Relaxed structures from a DFT study of these cases:
- the reaction Mg(N2H4)* + N2H4(g) → Mg(N2H4)2* at a top Mg atom (originally bonded to 5 Cl) on MgCl2(10-14)
- the reaction Mg(N2H4)2* + 2 Cl* → Mg vacancy + MgCl2(N2H4)2(g) at a top Mg atom (originally bonded to 5 Cl) on MgCl2(10-14)
- the reaction Mg* + 2 Cl* → Mg vacancy + MgCl2(g) at a top Mg atom (originally bonded to 5 Cl) on MgCl2(10-14)
- the reaction Mg* + 2 Cl* + 2 N2H4(g) → Mg vacancy + MgCl2(N2H4)2(g) at a top Mg atom (originally bonded to 5 Cl) on MgCl2(10-14)
- the etch reaction MgCl2(s) + 2 N2H4(g) → MgCl2(N2H4)2(g) of bulk MgCl2 (R-3m)
- a top Mg atom (originally bonded to 5 Cl) carrying 1 N2H4 on MgCl2(10-14)
- a top Mg atom (originally bonded to 5 Cl) carrying 2 N2H4 on MgCl2(10-14)

They can include metastable forms and reference structures, such as a clean host or a free molecule. Learned potentials proposed many of the starting structures, and made any amorphous part.

A slab (48 Cl, 8 H, 24 Mg and 4 N atoms), relaxed in r2SCAN+rVV10 with the first 18 atoms held:
84
Lattice="13.0282 0 0 -5.1109 11.9838 0 0 0 27.5" pbc="T T F"
Cl 9.892 1.832 6.002
Cl 6.869 3.83 6.003
Cl 3.846 5.826 6.003
Cl 0.823 7.823 6.002
Cl -2.2 9.82 6
Cl 7.805 11.818 6
Cl 5.068 1.102 6.438
Cl 2.045 3.099 6.439
Cl -0.978 5.096 6.438
Cl 9.027 7.093 6.437
Cl 6.004 9.091 6.437
Cl 2.981 11.088 6.437
Mg 7.574 1.609 6.532
Mg 4.551 3.606 6.533
Mg 1.528 5.603 6.533
Mg -1.496 7.6 6.531
Mg 8.51 9.597 6.531
Mg 5.486 11.595 6.531
Mg 4.956 0.943 8.89
Mg 1.923 2.925 8.913
Mg -1.106 4.912 8.931
Mg 8.909 6.911 8.939
Mg 5.909 8.929 8.928
Cl 0.433 10.497 8.938
Mg 2.889 10.941 8.906
Cl 2.509 0.496 8.952
Cl 7.434 1.398 8.965
Cl -0.535 2.487 8.988
Cl 4.404 3.384 8.955
Cl 9.478 4.482 9.007
Cl 1.371 5.375 8.957
Cl 6.462 6.517 8.994
Cl -1.644 7.37 8.958
Cl 3.445 8.528 8.977
Cl 8.375 9.381 8.955
Cl 5.35 11.39 8.961
Cl 4.896 0.825 11.394
Cl 1.882 2.825 11.404
Cl -1.164 4.816 11.446
Cl 3.917 6.002 11.432
Cl 5.839 8.855 11.448
Cl -2.097 9.935 11.446
Mg 0.346 10.372 11.42
Cl 2.799 10.856 11.441
Mg 2.436 0.412 11.46
Mg -0.586 2.398 11.51
Cl 6.938 4.025 11.525
Mg 9.387 4.376 11.546
Mg 6.413 6.415 11.546
Cl 8.866 6.845 11.452
Cl 0.915 7.958 11.453
Mg 3.402 8.419 11.484
Cl 7.914 11.92 11.483
Cl 10 1.917 11.698
H 7.394 1.636 12.703
H 6.21 1.215 13.742
N 7.092 1.722 13.671
Mg 3.77 5.732 13.85
Mg 0.824 7.768 13.882
Mg -2.204 9.752 13.874
Cl 0.318 10.32 13.937
Mg 7.89 11.739 13.919
Cl 2.446 0.249 13.962
Cl -0.442 2.274 13.977
Cl 9.301 4.268 13.989
Cl 6.204 6.299 14.04
Cl 3.269 8.301 13.969
Cl 4.341 3.47 14.121
H 8.081 0.077 14.341
Mg 10.133 1.874 14.324
Mg 6.749 3.812 14.263
Cl 1.466 5.558 14.443
Cl 8.54 9.492 14.407
N 8.095 1.086 14.489
Cl -1.465 7.576 14.482
Cl 5.66 11.497 14.63
H 7.799 1.278 15.451
H -1.658 4.014 15.975
N 10.218 2.435 16.4
Cl 7.069 3.309 16.532
H 9.263 2.762 16.604
N 11.188 3.437 16.789
H 10.392 1.629 16.994
H 10.759 4.045 17.48

A slab (48 Cl, 8 H, 24 Mg and 4 N atoms), relaxed in r2SCAN+rVV10 with the first 18 atoms held:
84
Lattice="13.0282 0 0 -5.1109 11.9838 0 0 0 27.5" pbc="T T F"
Cl 9.892 1.832 6.002
Cl 6.869 3.83 6.003
Cl 3.846 5.826 6.003
Cl 0.823 7.823 6.002
Cl -2.2 9.82 6
Cl 7.805 11.818 6
Cl 5.068 1.102 6.438
Cl 2.045 3.099 6.439
Cl -0.978 5.096 6.438
Cl 9.027 7.093 6.437
Cl 6.004 9.091 6.437
Cl 2.981 11.088 6.437
Mg 7.574 1.609 6.532
Mg 4.551 3.606 6.533
Mg 1.528 5.603 6.533
Mg -1.496 7.6 6.531
Mg 8.51 9.597 6.531
Mg 5.486 11.595 6.531
Mg 4.957 0.943 8.89
Mg 1.924 2.927 8.912
Mg -1.106 4.914 8.932
Mg 8.907 6.91 8.938
Mg 5.909 8.927 8.929
Cl 0.433 10.497 8.938
Mg 2.889 10.94 8.906
Cl 2.509 0.497 8.951
Cl 7.435 1.398 8.965
Cl -0.534 2.49 8.99
Cl 4.405 3.384 8.954
Cl 9.48 4.482 9.008
Cl 1.371 5.376 8.957
Cl 6.461 6.517 8.993
Cl -1.645 7.371 8.958
Cl 3.445 8.527 8.977
Cl 8.374 9.382 8.955
Cl 5.35 11.39 8.961
Cl 4.896 0.825 11.394
Cl 1.885 2.826 11.405
Cl -1.164 4.819 11.448
Cl 3.917 6.001 11.435
Cl 8.864 6.847 11.45
Cl 5.84 8.853 11.448
Cl -2.098 9.937 11.441
Mg 0.347 10.371 11.42
Cl 2.8 10.856 11.44
Mg 2.439 0.412 11.457
Mg -0.58 2.407 11.512
Cl 6.936 4.02 11.52
Mg 9.382 4.378 11.546
Mg 6.412 6.408 11.549
Cl 0.916 7.958 11.452
Mg 3.402 8.417 11.485
Cl 7.912 11.926 11.476
Cl 10.012 1.917 11.707
H 7.379 1.622 12.703
N 7.089 1.714 13.673
H 6.207 1.208 13.76
Mg 3.776 5.732 13.854
Mg 0.825 7.77 13.884
Mg -2.205 9.745 13.869
Cl 0.316 10.32 13.935
Mg 7.888 11.726 13.901
Cl 2.442 0.242 13.962
Cl -0.425 2.269 13.989
Cl 9.286 4.28 13.983
Cl 6.205 6.294 14.043
Cl 3.271 8.305 13.968
Cl 4.338 3.469 14.133
Mg 10.119 1.89 14.323
Mg 6.751 3.799 14.284
H 8.082 0.074 14.353
Cl 1.472 5.562 14.448
Cl 8.533 9.484 14.393
N 8.1 1.085 14.486
Cl -1.467 7.572 14.467
Cl 5.671 11.515 14.672
H 7.819 1.297 15.45
H 10.682 3.491 16.347
N 10.355 2.526 16.362
Cl 7.101 3.256 16.531
H 9.452 2.614 16.838
H -0.84 2.013 16.949
H 11.107 0.837 17.1
N 11.249 1.825 17.293

A slab (48 Cl, 8 H, 24 Mg and 4 N atoms), relaxed in r2SCAN+rVV10 with the first 18 atoms held:
84
Lattice="13.0282 0 0 -5.1109 11.9838 0 0 0 27.5" pbc="T T F"
Cl 9.892 1.832 6.002
Cl 6.869 3.83 6.003
Cl 3.846 5.826 6.003
Cl 0.823 7.823 6.002
Cl -2.2 9.82 6
Cl 7.805 11.818 6
Cl 5.068 1.102 6.438
Cl 2.045 3.099 6.439
Cl -0.978 5.096 6.438
Cl 9.027 7.093 6.437
Cl 6.004 9.091 6.437
Cl 2.981 11.088 6.437
Mg 7.574 1.609 6.532
Mg 4.551 3.606 6.533
Mg 1.528 5.603 6.533
Mg -1.496 7.6 6.531
Mg 8.51 9.597 6.531
Mg 5.486 11.595 6.531
Mg 4.958 0.943 8.891
Mg 1.924 2.927 8.911
Mg -1.107 4.914 8.932
Mg 8.907 6.909 8.939
Mg 5.908 8.927 8.928
Cl 0.434 10.498 8.939
Mg 2.889 10.94 8.906
Cl 2.51 0.497 8.952
Cl 7.436 1.398 8.965
Cl -0.534 2.489 8.985
Cl 4.405 3.384 8.954
Cl 9.479 4.482 9.01
Cl 1.371 5.376 8.957
Cl 6.46 6.518 8.992
Cl -1.645 7.371 8.957
Cl 3.444 8.527 8.976
Cl 8.373 9.382 8.955
Cl 5.35 11.39 8.961
Cl 4.897 0.825 11.397
Cl 1.885 2.825 11.404
Cl -1.163 4.819 11.446
Cl 3.915 6 11.433
Cl 8.862 6.848 11.449
Cl 5.838 8.853 11.448
Cl -2.097 9.937 11.437
Mg 0.348 10.371 11.422
Cl 2.801 10.855 11.441
Mg 2.439 0.411 11.459
Mg -0.582 2.407 11.501
Cl 6.932 4.022 11.517
Mg 6.412 6.41 11.547
Cl 0.915 7.955 11.452
Mg 3.399 8.416 11.484
Cl 7.911 11.926 11.48
Mg 9.381 4.379 11.553
Cl 10.015 1.919 11.713
H 7.414 1.635 12.703
H 6.237 1.201 13.745
N 7.112 1.719 13.671
Mg 3.777 5.728 13.85
Mg 0.819 7.762 13.883
Mg -2.208 9.735 13.863
Cl 0.316 10.317 13.935
Mg 7.888 11.723 13.908
Cl 2.441 0.236 13.965
Cl -0.415 2.278 13.98
Cl 9.283 4.285 13.984
Cl 6.203 6.297 14.041
Cl 3.266 8.3 13.968
Cl 4.347 3.467 14.131
H 8.131 0.09 14.341
Mg 10.141 1.937 14.345
Mg 6.762 3.805 14.27
Cl 8.529 9.476 14.38
N 8.125 1.098 14.49
Cl 1.477 5.557 14.464
Cl -1.469 7.568 14.467
Cl 5.688 11.548 14.713
H 7.822 1.287 15.452
H -0.944 3.344 16.284
N 10.282 2.48 16.431
Cl 7.076 3.263 16.535
H 9.344 2.834 16.653
N 11.199 3.551 16.731
H 10.444 1.665 17.022
H 11.353 3.604 17.732

A slab (48 Cl, 8 H, 24 Mg and 4 N atoms), relaxed in r2SCAN+rVV10 with the first 18 atoms held:
84
Lattice="13.0282 0 0 -5.1109 11.9838 0 0 0 27.5" pbc="T T F"
Cl 9.892 1.832 6.002
Cl 6.869 3.83 6.003
Cl 3.846 5.826 6.003
Cl 0.823 7.823 6.002
Cl -2.2 9.82 6
Cl 7.805 11.818 6
Cl 5.068 1.102 6.438
Cl 2.045 3.099 6.439
Cl -0.978 5.096 6.438
Cl 9.027 7.093 6.437
Cl 6.004 9.091 6.437
Cl 2.981 11.088 6.437
Mg 7.574 1.609 6.532
Mg 4.551 3.606 6.533
Mg 1.528 5.603 6.533
Mg -1.496 7.6 6.531
Mg 8.51 9.597 6.531
Mg 5.486 11.595 6.531
Mg 4.94 0.929 8.904
Mg 1.926 2.927 8.923
Cl 9.483 4.522 8.929
Mg -1.09 4.922 8.913
Mg 8.917 6.933 8.928
Mg 5.904 8.92 8.929
Mg 2.88 10.924 8.903
Cl 2.492 0.488 9.001
Cl 7.414 1.379 8.965
Cl -0.507 2.494 8.956
Cl 4.403 3.373 8.961
Cl 1.392 5.385 8.954
Cl 6.464 6.517 9.007
Cl -1.633 7.394 8.951
Cl 3.439 8.502 8.993
Cl 8.368 9.393 8.96
Cl 0.419 10.482 8.967
Cl 5.343 11.369 8.961
Cl 4.88 0.816 11.429
Cl 9.994 1.982 11.395
Cl 1.854 2.825 11.429
Mg 9.429 4.357 11.437
Cl -1.135 4.859 11.394
Cl 8.886 6.842 11.431
Mg 0.322 10.36 11.45
Cl 2.796 10.821 11.442
Mg 2.393 0.421 11.523
Mg -0.65 2.407 11.483
Cl 6.956 4.016 11.525
Cl 3.949 5.95 11.495
Cl 0.913 7.939 11.493
Mg 3.399 8.371 11.497
Cl 5.833 8.836 11.463
Cl -2.131 9.946 11.51
Mg 6.448 6.407 11.565
Cl 7.858 11.929 11.642
H 7.8 1.773 12.507
H 6.646 1.027 13.374
N 7.453 1.646 13.457
H 8.834 0.164 13.607
Cl -0.568 2.386 13.944
Cl 9.406 4.355 13.893
Mg 3.883 5.672 13.911
Mg 0.851 7.771 13.922
Mg -2.248 9.788 13.935
Cl 2.433 0.302 14.043
Cl 3.306 8.287 13.988
Cl 0.317 10.316 13.96
Cl 6.3 6.249 14.066
Mg 7.842 11.898 14.13
N 8.521 0.962 14.162
Mg 6.965 3.668 14.221
Cl 4.553 3.43 14.364
Cl 1.549 5.544 14.473
Cl -1.458 7.601 14.53
Cl 8.474 9.591 14.465
H 8.105 0.586 15.012
Mg 10.053 2.237 15.072
Cl 5.94 11.935 15.589
H -0.633 4.355 15.785
H -2.017 5.121 16.034
Cl 7.808 2.905 16.361
N -1.332 4.532 16.504
N 11.017 3.241 16.704
H 11.703 2.655 17.173
H 10.313 3.425 17.417

A molecule (2 Cl, 8 H, 1 Mg and 4 N atoms), relaxed in r2SCAN+rVV10:
15
pbc="F F F"
Mg 0.097 -0.724 -1.298
Cl -1.162 0.332 -2.843
Cl 1.451 -2.513 -1.057
N 1.237 0.761 -0.226
N 1.661 0.109 0.988
H 0.557 1.47 0.032
H 2.006 1.215 -0.714
H 2.073 -0.779 0.706
H 2.369 0.662 1.458
N -1.249 -0.671 0.386
N -1.764 0.676 0.418
H -0.65 -0.785 1.199
H -1.986 -1.371 0.428
H -2.084 0.88 -0.527
H -2.556 0.738 1.049

A molecule (2 Cl, 8 H, 1 Mg and 4 N atoms), relaxed in r2SCAN+rVV10:
15
pbc="F F F"
Mg -1.011 0.694 0.496
Cl -0.054 2.552 1.371
Cl -2.938 -0.428 0.18
N -0.017 0.463 -1.396
N -0.897 0.097 -2.477
H 0.433 1.338 -1.647
H 0.732 -0.213 -1.247
H -0.42 -0.523 -3.12
H -1.681 -0.401 -2.061
N 0.234 -0.711 1.572
N 1.595 -0.368 1.234
H 0.065 -1.664 1.269
H 0.068 -0.68 2.576
H 2.238 -0.797 1.892
H 1.654 0.642 1.36
